Relaxed structures: GaSb/Al0.875Ga0.125Sb on AlAs0.125Sb0.875(001)

Each layer is strained to the substrate's lattice, and an alloy is one quasirandom cell.

A superlattice of the two layers (Al21Ga27Sb48), relaxed in r2SCAN:
96
Lattice="8.6295 0 0 0 8.6295 0 0 0 36.9909" pbc="T T T"
Ga 0.001 0 0.747
Ga 4.315 0 0.751
Ga 0.001 4.315 0.75
Ga 4.315 4.315 0.752
Sb 2.157 0 2.28
Sb 6.473 0 2.279
Sb 2.157 4.315 2.281
Sb 6.473 4.315 2.281
Ga 2.157 2.157 3.811
Ga 6.473 2.157 3.811
Ga 2.157 6.473 3.811
Ga 6.473 6.473 3.811
Sb 0 2.157 5.343
Sb 4.315 2.157 5.342
Sb 0 6.472 5.343
Sb 4.315 6.473 5.342
Ga 0 0 6.874
Ga 4.315 0 6.874
Ga 0 4.315 6.874
Ga 4.315 4.315 6.873
Sb 2.158 0 8.405
Sb 6.472 0 8.405
Sb 2.158 4.315 8.405
Sb 6.472 4.315 8.405
Ga 2.157 2.157 9.936
Ga 6.473 2.157 9.936
Ga 2.157 6.473 9.936
Ga 6.473 6.473 9.936
Sb 0 2.157 11.468
Sb 4.315 2.157 11.467
Sb 0 6.473 11.468
Sb 4.315 6.472 11.466
Ga 0 0 13.001
Ga 4.315 0 12.998
Ga 0 4.315 12.997
Ga 4.315 4.315 12.997
Sb 2.16 0 14.529
Sb 6.47 0 14.529
Sb 2.158 4.315 14.524
Sb 6.472 4.315 14.524
Ga 2.16 2.16 16.056
Ga 6.47 2.16 16.056
Ga 2.16 6.469 16.055
Ga 6.47 6.469 16.056
Sb 0 2.157 17.585
Sb 4.315 2.164 17.593
Sb 0 6.472 17.585
Sb 4.315 6.465 17.593
Al 0 0 19.133
Al 4.315 0 19.138
Al -0.001 4.315 19.131
Ga 4.314 4.314 19.135
Sb 2.157 0.001 20.688
Sb 6.473 0 20.688
Sb 2.163 4.314 20.681
Sb 6.466 4.314 20.68
Al 2.16 2.159 22.24
Al 6.469 2.159 22.237
Al 2.16 6.47 22.235
Al 6.469 6.47 22.236
Sb 4.317 2.157 23.796
Sb 8.627 2.159 23.792
Sb 0 6.47 23.787
Sb 4.315 6.472 23.791
Al 4.317 4.318 25.346
Al 8.627 4.318 25.346
Al 4.317 8.626 25.347
Al 8.628 8.626 25.347
Sb 2.159 0 26.899
Sb 2.157 4.314 26.894
Sb 6.472 4.321 26.903
Sb 6.47 8.623 26.906
Al 2.158 6.469 28.448
Al 2.159 2.16 28.451
Al 6.471 2.16 28.454
Ga 6.469 6.469 28.451
Sb 0 2.157 30.001
Sb 4.315 2.163 30.008
Sb 4.32 6.466 30.001
Sb 8.622 6.472 29.992
Al 8.626 4.317 31.547
Ga 4.317 4.317 31.55
Al 4.318 8.628 31.554
Al 8.627 8.627 31.55
Sb 6.473 0 33.108
Sb 2.163 4.317 33.094
Sb 6.465 4.315 33.099
Sb 2.157 8.626 33.102
Al 2.16 2.159 34.652
Al 6.469 2.16 34.656
Al 2.16 6.47 34.656
Al 6.469 6.47 34.657
Sb 0.001 2.161 36.203
Sb 4.314 2.158 36.208
Sb 0 6.469 36.204
Sb 4.314 6.472 36.209
